Relaxed structures: GaTe

Films of GaTe with (110) faces were cut to different thicknesses. Each has the bulk's composition, and bare surfaces. The in-plane lattice was held at the bulk's, and all atoms relaxed.

The (110) surface of GaTe (Fm-3m), 4.1 Å film, relaxed in r2SCAN (VASP):
4
Lattice="4.145 0 0 0 5.862 0 0 0 15.0498" pbc="T T F"
Te 2.073 0 6.183
Ga 2.073 2.931 7.063
Ga 0 0 7.987
Te 0 2.931 8.867

The (110) surface of GaTe (Fm-3m), 4.1 Å film, relaxed in PBEsol (VASP):
4
Lattice="4.1049 0 0 0 5.8052 0 0 0 15.0498" pbc="T T F"
Te 2.052 0 6.179
Ga 2.052 2.903 7.054
Ga 0 0 7.996
Te 0 2.903 8.87

The (110) surface of GaTe (Fm-3m), 6.1 Å film, relaxed in r2SCAN (VASP):
6
Lattice="4.145 0 0 0 5.862 0 0 0 17.0997" pbc="T T F"
Te 2.073 0 6.526
Ga 2.073 2.931 6.623
Ga 0 0 8.55
Te 0 2.931 8.55
Ga 2.073 2.931 10.476
Te 2.073 0 10.574

The (110) surface of GaTe (Fm-3m), 6.1 Å film, relaxed in PBEsol (VASP):
6
Lattice="4.1049 0 0 0 5.8052 0 0 0 17.0997" pbc="T T F"
Te 2.052 0 6.538
Ga 2.052 2.903 6.627
Ga 0 0 8.55
Te 0 2.903 8.55
Ga 2.052 2.903 10.473
Te 2.052 0 10.562

The (110) surface of GaTe (Fm-3m), 8.2 Å film, relaxed in r2SCAN (VASP):
8
Lattice="4.145 0 0 0 5.862 0 0 0 19.1495" pbc="T T F"
Te 2.073 0 6.113
Ga 2.073 2.931 6.762
Ga 0 0 7.986
Te 0 2.931 8.579
Te 2.073 0 10.571
Ga 2.073 2.931 11.163
Ga 0 0 12.387
Te 0 2.931 13.037

The (110) surface of GaTe (Fm-3m), 8.2 Å film, relaxed in PBEsol (VASP):
8
Lattice="4.1049 0 0 0 5.8052 0 0 0 19.1495" pbc="T T F"
Te 2.052 0 6.164
Ga 2.052 2.903 6.817
Ga 0 0 8.054
Te 0 2.903 8.65
Te 2.052 0 10.5
Ga 2.052 2.903 11.096
Ga 0 0 12.333
Te 0 2.903 12.985

The (110) surface of GaTe (Fm-3m), 10.2 Å film, relaxed in r2SCAN (VASP):
10
Lattice="4.145 0 0 0 5.862 0 0 0 21.1993" pbc="T T F"
Te 2.073 0 6.363
Ga 2.073 2.931 6.653
Ga 0 0 8.31
Te 0 2.931 8.526
Te 2.073 0 10.6
Ga 2.073 2.931 10.6
Te 0 2.931 12.674
Ga 0 0 12.889
Ga 2.073 2.931 14.546
Te 2.073 0 14.837

The (110) surface of GaTe (Fm-3m), 10.2 Å film, relaxed in PBEsol (VASP):
10
Lattice="4.1049 0 0 0 5.8052 0 0 0 21.1993" pbc="T T F"
Te 2.052 0 6.403
Ga 2.052 2.903 6.677
Ga 0 0 8.358
Te 0 2.903 8.555
Te 2.052 0 10.6
Ga 2.052 2.903 10.6
Te 0 2.903 12.644
Ga 0 0 12.841
Ga 2.052 2.903 14.523
Te 2.052 0 14.796
